Relaxed structures: Pbam Ru5Si3(110) on P-3m1 CaI2(0001)

2 cells of Ru5Si3(110) on 5 of CaI2(0001), with [001] along [1-100]; the film is strained by +0.9% and −3.5% in the plane and +2.0% along its normal. The learned potential PET-MAD placed the film on the substrate, for up to three pairs of terminations. DFT then relaxed up to 6 Å on each side of the interface, with the rest of the substrate held and the rest of the film rigid, and the same atoms of each slab alone.

The interface (15 Ca, 30 I, 60 Ru and 36 Si atoms), relaxed in r2SCAN+rVV10:
141
Lattice="0 7.7468 0 -11.1816 -3.8734 0 0 0 46.08" pbc="T T F"
I -8.947 -2.585 6.939
I -6.711 1.289 6.939
I -2.238 1.289 6.939
I -4.475 5.162 6.939
I -0.002 5.162 6.939
Ca -8.949 -0.005 8.705
Ca -4.476 -0.005 8.705
Ca -6.713 3.868 8.705
Ca -2.24 3.868 8.705
Ca -0.004 7.742 8.705
I -6.71 -1.291 10.482
I -8.946 2.583 10.482
I -4.473 2.583 10.482
I -0.001 2.583 10.482
I -2.237 6.456 10.482
I -8.945 -2.582 13.946
I -6.709 1.291 13.946
I -2.236 1.291 13.946
I -4.473 5.165 13.946
I 0 5.165 13.946
Ca -8.945 0 15.725
Ca -4.473 0 15.725
Ca 0 0 15.725
Ca -6.709 3.873 15.725
Ca -2.236 3.873 15.725
I -6.709 -1.291 17.504
I -8.945 2.582 17.504
I -4.473 2.582 17.504
I 0 2.582 17.504
I -2.236 6.456 17.504
I -2.299 1.538 20.608
I -4.542 5.068 20.727
I -11.129 1.122 20.903
I -7.031 1.427 21.149
I -8.832 -2.661 21.199
Ca -4.473 0.039 22.098
Ca -0.268 0.021 22.247
Ca -2.352 4.003 22.556
Ca -8.923 -0.149 23.083
Ca -7.174 3.522 23.516
I -6.227 -1.377 24.086
I -2.497 6.601 24.185
I -4.392 2.41 24.354
I -0.155 2.446 24.402
I -10.003 2.489 24.442
Ru -10.078 -3.258 26.267
Ru -10.086 0.503 26.269
Si -7.712 0.596 26.371
Si -7.715 4.438 26.412
Ru -5.942 2.512 26.644
Ru -5.98 -1.347 26.799
Ru -3.014 6.395 27.406
Si -4.596 0.567 27.539
Si -1.419 0.567 27.509
Ru -3.019 2.515 27.478
Si -4.582 4.467 27.512
Si -1.424 4.455 27.465
Ru -8.593 -1.358 27.605
Ru -8.59 2.51 27.638
Ru -0.165 2.512 27.901
Ru -0.142 6.378 27.871
Ru -6.77 0.595 28.518
Ru -6.743 4.435 28.522
Si -9.67 -3.298 28.613
Si -9.65 0.581 28.631
Ru -5.011 -1.353 29.369
Ru -5.023 2.507 29.367
Ru -3.174 0.571 29.47
Ru -3.181 4.463 29.46
Si -1.801 2.52 29.706
Si -1.789 6.385 29.67
Si -7.368 -1.358 29.771
Si -7.402 2.52 29.797
Ru -0.481 0.579 29.984
Ru -0.478 4.45 29.985
Ru -9.757 -1.359 30.075
Ru -9.785 2.52 30.097
Si -5.219 0.575 30.865
Si -5.211 4.453 30.862
Ru -7.918 0.578 31.034
Ru -7.914 4.461 31.037
Ru -3.397 2.512 31.503
Ru -3.374 6.385 31.508
Si -10.191 -3.295 31.959
Si -10.191 0.579 31.959
Ru -6.144 -1.358 32.073
Ru -6.144 2.516 32.073
Ru -0.549 2.512 32.074
Ru -0.549 6.385 32.074
Si -2.091 0.57 32.174
Si -2.091 4.443 32.174
Ru -8.913 -1.35 32.633
Ru -8.913 2.523 32.633
Ru -4.38 0.578 33.133
Ru -4.38 4.452 33.133
Si -7.079 0.565 33.308
Si -7.079 4.438 33.308
Ru -2.554 2.536 34.089
Ru -2.554 6.409 34.089
Ru -0.676 0.584 34.153
Ru -0.676 4.457 34.153
Si -10.517 -1.354 34.416
Si -4.908 -1.358 34.381
Si -10.517 2.519 34.416
Si -4.908 2.515 34.381
Ru -7.268 -1.362 34.734
Ru -9.129 0.581 34.689
Ru -7.268 2.511 34.734
Ru -9.129 4.454 34.689
Si -2.721 0.59 35.531
Si -2.721 4.464 35.531
Ru -5.527 0.579 35.646
Ru -5.527 4.453 35.646
Ru -0.952 2.52 36.259
Ru -0.952 6.394 36.259
Ru -3.738 2.521 36.596
Ru -3.738 6.394 36.596
Si -10.879 -3.291 36.725
Ru -9.249 -1.356 36.687
Si -10.879 0.582 36.725
Ru -9.249 2.517 36.687
Si -7.756 0.579 36.762
Si -7.756 4.452 36.762
Ru -6.429 -1.357 37.285
Ru -6.429 2.516 37.285
Si -4.692 0.587 37.897
Ru -2.181 0.583 37.948
Si -4.692 4.461 37.897
Ru -2.181 4.456 37.948
Ru -9.526 -3.292 38.704
Ru -11.057 -1.358 38.675
Ru -9.526 0.581 38.704
Ru -11.057 2.515 38.675
Si -8.104 -1.356 39.101
Si -8.104 2.517 39.101
Si -2.168 2.519 39.145
Si -2.168 6.393 39.145
Ru -4.484 -1.347 39.214
Ru -6.722 0.58 39.2
Ru -4.484 2.526 39.214
Ru -6.722 4.454 39.2

The strained slab of Pbam Ru5Si3(110) alone (60 Ru and 36 Si atoms), relaxed in r2SCAN+rVV10:
96
Lattice="0 7.7468 0 -11.1816 -3.8734 0 0 0 25.92" pbc="T T F"
Si -7.723 0.602 6.506
Si -7.721 4.475 6.506
Ru -10.132 -3.27 6.647
Ru -10.133 0.603 6.649
Ru -5.974 -1.338 7.018
Ru -5.974 2.536 7.018
Si -1.41 0.602 7.513
Si -1.415 4.475 7.518
Si -4.532 0.601 7.582
Ru -3.017 2.538 7.642
Si -4.529 4.475 7.58
Ru -3.017 6.413 7.642
Ru -8.59 -1.334 7.755
Ru -8.59 2.54 7.755
Ru -0.203 2.54 8.075
Ru -0.203 6.413 8.075
Ru -6.731 0.603 8.675
Ru -6.729 4.477 8.675
Si -9.591 -3.271 8.892
Si -9.589 0.603 8.892
Ru -5.032 -1.337 9.536
Ru -5.032 2.536 9.536
Ru -3.21 0.603 9.626
Ru -3.211 4.476 9.625
Si -1.826 2.539 9.896
Si -1.826 6.413 9.896
Si -7.399 -1.332 9.965
Si -7.399 2.541 9.965
Ru -0.514 0.602 10.167
Ru -0.513 4.475 10.166
Ru -9.791 -1.333 10.253
Ru -9.791 2.541 10.253
Si -5.226 0.6 11.032
Si -5.226 4.473 11.032
Ru -7.935 0.605 11.192
Ru -7.935 4.479 11.192
Ru -3.414 2.537 11.69
Ru -3.414 6.41 11.69
Si -10.213 -3.271 12.135
Si -10.213 0.602 12.135
Ru -6.166 -1.334 12.248
Ru -6.166 2.539 12.248
Ru -0.571 2.535 12.249
Ru -0.571 6.409 12.249
Si -2.112 0.593 12.349
Si -2.112 4.467 12.349
Ru -8.935 -1.327 12.809
Ru -8.935 2.547 12.809
Ru -4.402 0.602 13.308
Ru -4.402 4.475 13.308
Si -7.1 0.589 13.484
Si -7.1 4.462 13.484
Ru -0.697 0.608 14.328
Ru -2.576 2.559 14.264
Ru -0.697 4.481 14.328
Ru -2.576 6.433 14.264
Si -10.538 -1.331 14.591
Si -4.929 -1.334 14.556
Si -10.538 2.543 14.591
Si -4.929 2.539 14.556
Ru -7.29 -1.339 14.91
Ru -9.151 0.604 14.864
Ru -7.29 2.535 14.91
Ru -9.151 4.478 14.864
Si -2.742 0.614 15.707
Si -2.742 4.487 15.707
Ru -5.549 0.603 15.822
Ru -5.549 4.476 15.822
Ru -0.974 2.544 16.434
Ru -0.974 6.417 16.434
Ru -3.759 2.545 16.772
Ru -3.759 6.418 16.772
Si -10.9 -3.268 16.901
Ru -9.271 -1.333 16.862
Si -10.9 0.606 16.901
Si -7.777 0.603 16.938
Ru -9.271 2.541 16.862
Si -7.777 4.476 16.938
Ru -6.451 -1.334 17.46
Ru -6.451 2.54 17.46
Si -4.713 0.611 18.073
Ru -2.203 0.606 18.124
Si -4.713 4.484 18.073
Ru -2.203 4.48 18.124
Ru -9.548 -3.268 18.88
Ru -11.079 -1.334 18.851
Ru -9.548 0.605 18.88
Ru -11.079 2.539 18.851
Si -8.126 -1.333 19.276
Si -8.126 2.541 19.276
Si -2.19 2.543 19.321
Si -2.19 6.416 19.321
Ru -4.506 -1.323 19.389
Ru -6.743 0.604 19.376
Ru -4.506 2.55 19.389
Ru -6.743 4.477 19.376

The interface (15 Ca, 30 I, 60 Ru and 36 Si atoms), relaxed in r2SCAN+rVV10:
141
Lattice="0 7.7468 0 -11.1816 -3.8734 0 0 0 46.08" pbc="T T F"
I -8.947 -2.585 6.656
I -6.711 1.289 6.656
I -2.238 1.289 6.656
I -4.475 5.162 6.656
I -0.002 5.162 6.656
Ca -8.949 -0.005 8.422
Ca -4.476 -0.005 8.422
Ca -6.713 3.868 8.422
Ca -2.24 3.868 8.422
Ca -0.004 7.742 8.422
I -6.71 -1.291 10.199
I -8.946 2.583 10.199
I -4.473 2.583 10.199
I -0.001 2.583 10.199
I -2.237 6.456 10.199
I -8.945 -2.582 13.663
I -6.709 1.291 13.663
I -2.236 1.291 13.663
I -4.473 5.165 13.663
I 0 5.165 13.663
Ca -8.945 0 15.442
Ca -4.473 0 15.442
Ca 0 0 15.442
Ca -6.709 3.873 15.442
Ca -2.236 3.873 15.442
I -6.709 -1.291 17.222
I -8.945 2.582 17.222
I -4.473 2.582 17.222
I 0 2.582 17.222
I -2.236 6.456 17.222
I -6.59 1.425 20.378
I -4.455 5.193 20.442
I -9.037 -2.711 20.625
I -2.063 1.146 20.726
I -0.08 5.412 20.706
Ca -8.84 0.029 21.931
Ca -4.509 0.053 22.17
Ca -2.288 3.832 22.166
Ca -6.657 3.949 22.224
Ca -0.16 7.579 23.225
I -11.045 -1.034 23.775
I -6.714 -1.23 23.903
I -8.681 2.42 23.948
I -4.424 2.521 24.116
I -2.815 6.206 24.21
Ru -0.993 6.495 26.126
Ru -0.952 2.48 26.175
Ru -9.283 2.511 26.729
Si -10.853 -3.29 26.842
Ru -9.271 -1.286 26.84
Ru -3.639 2.517 26.841
Si -10.943 0.646 26.93
Ru -3.59 6.458 26.888
Si -7.765 0.611 26.997
Si -7.829 4.494 26.955
Ru -6.374 -1.341 27.121
Ru -6.399 2.574 27.169
Ru -1.936 0.63 27.74
Ru -2.009 4.463 27.668
Si -4.668 4.493 27.802
Si -4.623 0.617 27.886
Ru -0.13 2.581 28.692
Ru -0.107 6.408 28.676
Ru -9.453 -3.267 28.791
Ru -9.411 0.625 28.833
Si -8.028 -1.319 29.01
Si -8.032 2.554 29.018
Si -2.46 2.559 29.089
Si -2.434 6.415 29.079
Ru -6.658 0.614 29.223
Ru -6.698 4.495 29.216
Ru -4.814 -1.344 29.345
Ru -4.814 2.578 29.346
Si -0.349 0.615 30.148
Si -0.326 4.49 30.17
Ru -2.991 0.614 30.3
Ru -2.969 4.491 30.305
Ru -9.645 -1.328 30.801
Ru -9.643 2.564 30.811
Si -5.278 4.495 31.238
Ru -6.818 -1.315 31.327
Si -5.283 0.621 31.275
Ru -6.814 2.554 31.319
Ru -1.225 2.544 31.369
Ru -1.227 6.428 31.361
Si -8.348 0.619 31.458
Si -8.339 4.493 31.47
Ru -3.982 -1.314 31.913
Ru -3.982 2.559 31.913
Ru -10.631 -3.259 32.412
Ru -10.631 0.614 32.412
Si -2.148 0.601 32.588
Si -2.148 4.474 32.588
Ru -8.805 -1.302 33.369
Ru -6.927 0.62 33.432
Ru -8.805 2.572 33.369
Ru -6.927 4.493 33.432
Si -11.15 -1.325 33.704
Si -5.563 -1.324 33.702
Si -11.15 2.549 33.704
Si -5.563 2.549 33.702
Ru -4.204 0.605 33.976
Ru -2.316 2.528 34.04
Ru -4.204 4.479 33.976
Ru -2.316 6.402 34.04
Si -9.061 0.627 34.731
Si -9.061 4.5 34.731
Ru -0.513 0.609 34.992
Ru -0.513 4.482 34.992
Ru -7.142 -1.321 35.468
Ru -7.142 2.552 35.468
Ru -9.928 -1.321 36.02
Si -5.82 0.611 36.019
Si -2.799 0.608 36
Ru -9.928 2.553 36.02
Si -5.82 4.485 36.019
Si -2.799 4.482 36
Ru -4.308 -1.328 36.056
Ru -4.308 2.546 36.056
Ru -1.515 2.546 36.595
Ru -1.515 6.42 36.595
Ru -8.154 0.615 36.998
Ru -8.154 4.489 36.998
Si -10.759 -3.257 37.245
Si -10.759 0.616 37.245
Ru -6.287 -1.324 37.986
Ru -6.287 2.55 37.986
Ru -4.509 0.613 38.1
Ru -4.509 4.486 38.1
Si -8.676 -1.321 38.279
Si -8.676 2.552 38.279
Si -3.144 2.55 38.41
Si -3.144 6.423 38.41
Ru -1.711 0.612 38.504
Ru -1.711 4.486 38.504
Ru -11.06 -1.319 38.644
Ru -11.06 2.554 38.644
Si -6.979 0.613 39.179
Si -6.979 4.487 39.179
Ru -9.397 0.614 39.477
Ru -9.397 4.488 39.477

The strained slab of Pbam Ru5Si3(110) alone (60 Ru and 36 Si atoms), relaxed in r2SCAN+rVV10:
96
Lattice="0 7.7468 0 -11.1816 -3.8734 0 0 0 26.88" pbc="T T F"
Ru -1.037 2.556 6.85
Ru -1.038 6.436 6.849
Si -10.85 -3.251 7.314
Si -10.853 0.623 7.315
Ru -9.262 -1.314 7.356
Ru -9.262 2.562 7.355
Si -7.787 0.621 7.468
Ru -3.605 2.557 7.496
Si -7.803 4.495 7.462
Ru -3.606 6.435 7.496
Ru -6.392 -1.326 7.745
Ru -6.392 2.563 7.745
Ru -1.996 0.623 8.196
Ru -1.992 4.496 8.198
Si -4.704 0.625 8.431
Si -4.697 4.497 8.444
Ru -0.142 2.555 9.243
Ru -0.142 6.434 9.242
Ru -9.484 -3.251 9.346
Ru -9.489 0.623 9.343
Si -8.075 -1.312 9.568
Si -8.075 2.558 9.569
Si -2.483 2.561 9.662
Si -2.483 6.435 9.662
Ru -6.738 0.621 9.805
Ru -6.738 4.495 9.81
Ru -4.854 -1.311 9.947
Ru -4.854 2.559 9.947
Si -0.323 0.619 10.74
Si -0.327 4.492 10.738
Ru -2.989 0.623 10.865
Ru -2.99 4.496 10.861
Ru -9.655 -1.315 11.374
Ru -9.655 2.56 11.375
Si -5.288 0.625 11.807
Si -5.293 4.499 11.817
Ru -6.827 -1.313 11.903
Ru -6.826 2.558 11.902
Ru -1.233 2.556 11.928
Ru -1.232 6.427 11.928
Si -8.352 0.623 12.037
Si -8.35 4.496 12.04
Ru -3.993 -1.309 12.489
Ru -3.993 2.564 12.489
Ru -10.642 -3.254 12.989
Ru -10.642 0.62 12.989
Si -2.159 0.606 13.164
Si -2.159 4.48 13.164
Ru -8.816 -1.297 13.945
Ru -8.816 2.577 13.945
Ru -6.938 0.625 14.009
Ru -6.938 4.499 14.009
Si -11.161 -1.32 14.28
Si -5.574 -1.319 14.278
Si -11.161 2.554 14.28
Si -5.574 2.555 14.278
Ru -4.215 0.61 14.552
Ru -2.327 2.533 14.617
Ru -4.215 4.484 14.552
Ru -2.327 6.407 14.617
Si -9.072 0.632 15.307
Si -9.072 4.505 15.307
Ru -0.524 0.614 15.568
Ru -0.524 4.487 15.568
Ru -7.153 -1.316 16.044
Ru -7.153 2.558 16.044
Ru -9.939 -1.316 16.596
Ru -4.319 -1.323 16.632
Si -5.831 0.616 16.595
Si -2.809 0.614 16.576
Ru -9.939 2.558 16.596
Ru -4.319 2.551 16.632
Si -5.831 4.49 16.595
Si -2.809 4.487 16.576
Ru -1.526 2.551 17.171
Ru -1.526 6.425 17.171
Ru -8.165 0.62 17.574
Ru -8.165 4.494 17.574
Si -10.77 -3.252 17.821
Si -10.77 0.621 17.821
Ru -6.297 -1.319 18.562
Ru -6.297 2.555 18.562
Ru -4.52 0.618 18.676
Ru -4.52 4.492 18.676
Si -8.687 -1.316 18.855
Si -8.687 2.558 18.855
Si -3.155 2.555 18.987
Si -3.155 6.428 18.987
Ru -1.722 0.618 19.08
Ru -1.722 4.491 19.08
Ru -11.071 -1.314 19.22
Ru -11.071 2.56 19.22
Si -6.99 0.619 19.755
Si -6.99 4.492 19.755
Ru -9.408 -3.254 20.054
Ru -9.408 0.619 20.054

The interface (15 Ca, 30 I, 60 Ru and 36 Si atoms), relaxed in r2SCAN+rVV10:
141
Lattice="0 7.7468 0 -11.1816 -3.8734 0 0 0 46.08" pbc="T T F"
I -8.947 -2.585 6.627
I -6.711 1.289 6.627
I -2.238 1.289 6.627
I -4.475 5.162 6.627
I -0.002 5.162 6.627
Ca -8.949 -0.005 8.394
Ca -4.476 -0.005 8.394
Ca -6.713 3.868 8.394
Ca -2.24 3.868 8.394
Ca -0.004 7.742 8.394
I -6.71 -1.291 10.171
I -8.946 2.583 10.171
I -4.473 2.583 10.171
I -0.001 2.583 10.171
I -2.237 6.456 10.171
I -8.945 -2.582 13.635
I -6.709 1.291 13.635
I -2.236 1.291 13.635
I -4.473 5.165 13.635
I 0 5.165 13.635
Ca -8.945 0 15.414
Ca -4.473 0 15.414
Ca 0 0 15.414
Ca -6.709 3.873 15.414
Ca -2.236 3.873 15.414
I -6.709 -1.291 17.193
I -8.945 2.582 17.193
I -4.473 2.582 17.193
I 0 2.582 17.193
I -2.236 6.456 17.193
I -6.716 1.314 20.504
I -4.52 5.01 20.453
I -2.031 1.108 20.621
I -0.007 5.451 20.879
I -9.15 -2.867 21.089
Ca -4.4 -0.091 22.051
Ca -2.235 3.746 22.076
Ca -8.973 -0.017 22.194
Ca -6.592 3.766 22.417
I -6.665 -1.234 23.807
Ca -11.017 3.725 23.861
I -4.199 2.254 24.05
I -0.107 2.972 24.098
I -2.656 6.089 24.274
I -8.334 2.22 24.504
Si -5.815 5.207 26.453
Ru -1.363 7.105 26.516
Ru -3.37 1.406 26.681
Ru -1.138 3.259 26.703
Ru -9.5 3.292 26.803
Ru -3.576 5.235 26.759
Si -11.069 -2.719 26.912
Si -10.994 1.484 26.99
Ru -7.912 -2.278 27.334
Ru -7.978 1.117 27.251
Si -5.63 1.28 27.266
Ru -9.825 -0.642 27.454
Ru -5.692 3.427 28.001
Ru -5.725 -0.822 28.114
Si -3.209 -0.617 28.091
Si -3.123 3.301 28.061
Ru -1.499 1.264 28.651
Si -8.083 3.27 28.723
Ru -1.463 5.201 28.688
Ru -9.839 -2.739 29.226
Si -8.193 -0.607 29.241
Ru -9.776 1.457 29.235
Ru -4.164 1.321 29.339
Si -0.16 3.225 29.365
Ru -4.134 5.165 29.453
Si -0.207 7.109 29.553
Ru -6.927 1.36 29.705
Ru -6.986 5.159 29.783
Ru -2.365 3.24 30.333
Ru -2.424 -0.622 30.357
Si -5.219 3.24 30.444
Si -5.152 -0.623 30.491
Ru -9.868 -0.622 31.236
Ru -0.58 1.323 31.261
Ru -0.583 5.181 31.268
Ru -9.89 3.242 31.434
Si -8.536 -2.566 31.602
Si -8.507 1.317 31.566
Si -2.938 1.322 31.627
Si -2.922 5.175 31.64
Ru -7.173 -0.626 31.872
Ru -5.285 1.297 31.936
Ru -7.173 3.247 31.872
Ru -5.285 5.17 31.936
Si -0.761 3.266 32.719
Si -0.761 7.139 32.719
Ru -3.453 -0.623 32.889
Ru -3.453 3.251 32.889
Ru -10.106 -2.568 33.395
Ru -10.106 1.305 33.395
Si -5.74 -0.617 33.84
Si -5.74 3.257 33.84
Ru -7.28 1.316 33.955
Ru -1.693 1.32 33.954
Ru -7.28 5.189 33.955
Ru -1.693 5.194 33.954
Si -8.821 -0.626 34.055
Si -8.821 3.248 34.055
Ru -4.462 1.328 34.514
Ru -4.462 5.201 34.514
Ru -11.103 -0.622 34.989
Ru -11.103 3.252 34.989
Si -2.614 -0.617 35.17
Si -2.614 3.256 35.17
Ru -9.267 -2.555 35.912
Ru -9.267 1.319 35.912
Ru -7.36 -0.62 36.023
Ru -7.36 3.253 36.023
Si -0.478 1.316 36.225
Si -0.478 5.19 36.225
Si -6.045 1.317 36.324
Si -6.045 5.191 36.324
Ru -4.652 -0.619 36.56
Ru -2.829 1.319 36.644
Ru -4.652 3.255 36.56
Ru -2.829 5.193 36.644
Si -9.532 -0.619 37.255
Si -9.532 3.255 37.255
Ru -1.078 3.253 37.505
Ru -1.078 7.127 37.505
Ru -7.759 -2.553 38.107
Ru -7.759 1.32 38.107
Ru -10.452 -2.554 38.434
Ru -10.452 1.32 38.434
Si -6.425 -0.617 38.491
Ru -4.84 1.318 38.546
Si -6.425 3.256 38.491
Ru -4.84 5.192 38.546
Si -3.272 -0.618 38.566
Si -3.272 3.256 38.566
Ru -1.913 1.317 39.221
Ru -1.913 5.191 39.221
Ru -8.898 -0.621 39.501
Ru -8.898 3.252 39.501
Si -0.154 3.256 39.667
Si -0.154 7.13 39.667

The strained slab of Pbam Ru5Si3(110) alone (60 Ru and 36 Si atoms), relaxed in r2SCAN+rVV10:
96
Lattice="0 7.7468 0 -11.1816 -3.8734 0 0 0 26.88" pbc="T T F"
Si -5.882 5.099 6.744
Ru -3.282 1.22 7.106
Si -11.071 -2.646 7.245
Ru -1.189 3.2 7.177
Ru -3.606 5.099 7.181
Ru -1.193 6.988 7.185
Si -10.864 1.209 7.26
Si -5.641 1.224 7.615
Ru -7.943 -2.674 7.723
Ru -9.553 -0.757 7.666
Ru -8.049 1.235 7.707
Ru -9.593 3.191 7.675
Ru -5.728 -0.917 8.435
Ru -5.722 3.367 8.432
Si -3.224 -0.738 8.472
Si -3.215 3.186 8.467
Ru -1.496 1.219 9.091
Ru -1.496 5.101 9.095
Si -8.184 -0.736 9.606
Si -8.189 3.175 9.604
Si -0.167 3.163 9.617
Si -0.169 7.028 9.648
Ru -9.9 -2.651 9.698
Ru -9.816 1.217 9.67
Ru -4.198 1.229 9.718
Ru -4.138 5.094 9.834
Ru -6.952 1.222 10.104
Ru -6.985 5.093 10.193
Ru -2.386 -0.7 10.726
Ru -2.376 3.151 10.725
Si -5.173 -0.715 10.864
Si -5.17 3.148 10.868
Ru -9.93 -0.707 11.658
Ru -0.614 1.229 11.67
Ru -9.916 3.155 11.663
Ru -0.613 5.111 11.661
Si -8.566 -2.646 12.02
Si -8.546 1.22 11.988
Si -2.977 1.227 12.008
Si -2.955 5.099 12.024
Ru -7.208 -0.715 12.253
Ru -5.32 1.208 12.317
Ru -7.208 3.159 12.253
Ru -5.32 5.081 12.317
Si -0.796 3.177 13.101
Si -0.796 7.051 13.101
Ru -3.488 -0.711 13.27
Ru -3.488 3.162 13.27
Ru -10.141 -2.657 13.776
Ru -10.141 1.216 13.776
Si -5.775 -0.705 14.221
Si -5.775 3.168 14.221
Ru -7.315 1.227 14.336
Ru -1.728 1.232 14.335
Ru -7.315 5.101 14.336
Ru -1.728 5.105 14.335
Si -8.856 -0.714 14.436
Si -8.856 3.159 14.436
Ru -4.497 1.239 14.895
Ru -4.497 5.113 14.895
Ru -11.138 -0.71 15.37
Ru -11.138 3.163 15.37
Si -2.65 -0.706 15.551
Si -2.65 3.168 15.551
Ru -9.303 -2.643 16.293
Ru -9.303 1.23 16.293
Ru -7.395 -0.709 16.404
Ru -7.395 3.165 16.404
Si -0.513 1.228 16.606
Si -0.513 5.101 16.606
Si -6.08 1.229 16.705
Si -6.08 5.102 16.705
Ru -4.688 -0.707 16.941
Ru -4.688 3.166 16.941
Ru -2.864 1.231 17.025
Ru -2.864 5.104 17.025
Si -9.567 -0.707 17.636
Si -9.567 3.166 17.636
Ru -1.113 3.165 17.886
Ru -1.113 7.038 17.886
Ru -7.794 -2.642 18.488
Ru -7.794 1.231 18.488
Ru -10.488 -2.642 18.815
Ru -10.488 1.231 18.815
Si -6.46 -0.706 18.872
Si -3.308 -0.706 18.947
Ru -4.875 1.23 18.927
Si -6.46 3.167 18.872
Si -3.308 3.167 18.947
Ru -4.875 5.103 18.927
Ru -1.948 1.229 19.602
Ru -1.948 5.102 19.602
Ru -8.933 -0.71 19.882
Ru -8.933 3.164 19.882
Si -0.189 3.168 20.048
Si -0.189 7.041 20.048
